Relaxed crystal structures

MgHgSi2P4 (I-4), relaxed in HSE06:
{"group": "I-4", "cell": {"a": 5.666, "c": 10.429}, "sites": [["Mg", "2a", 0, 0, 0], ["Hg", "2c", 0, 0.5, 0.25], ["Si", "2b", 0, 0, 0.5], ["Si", "2d", 0, 0.5, 0.75], ["P", "8g", 0.2934, 0.2469, 0.1232]]}
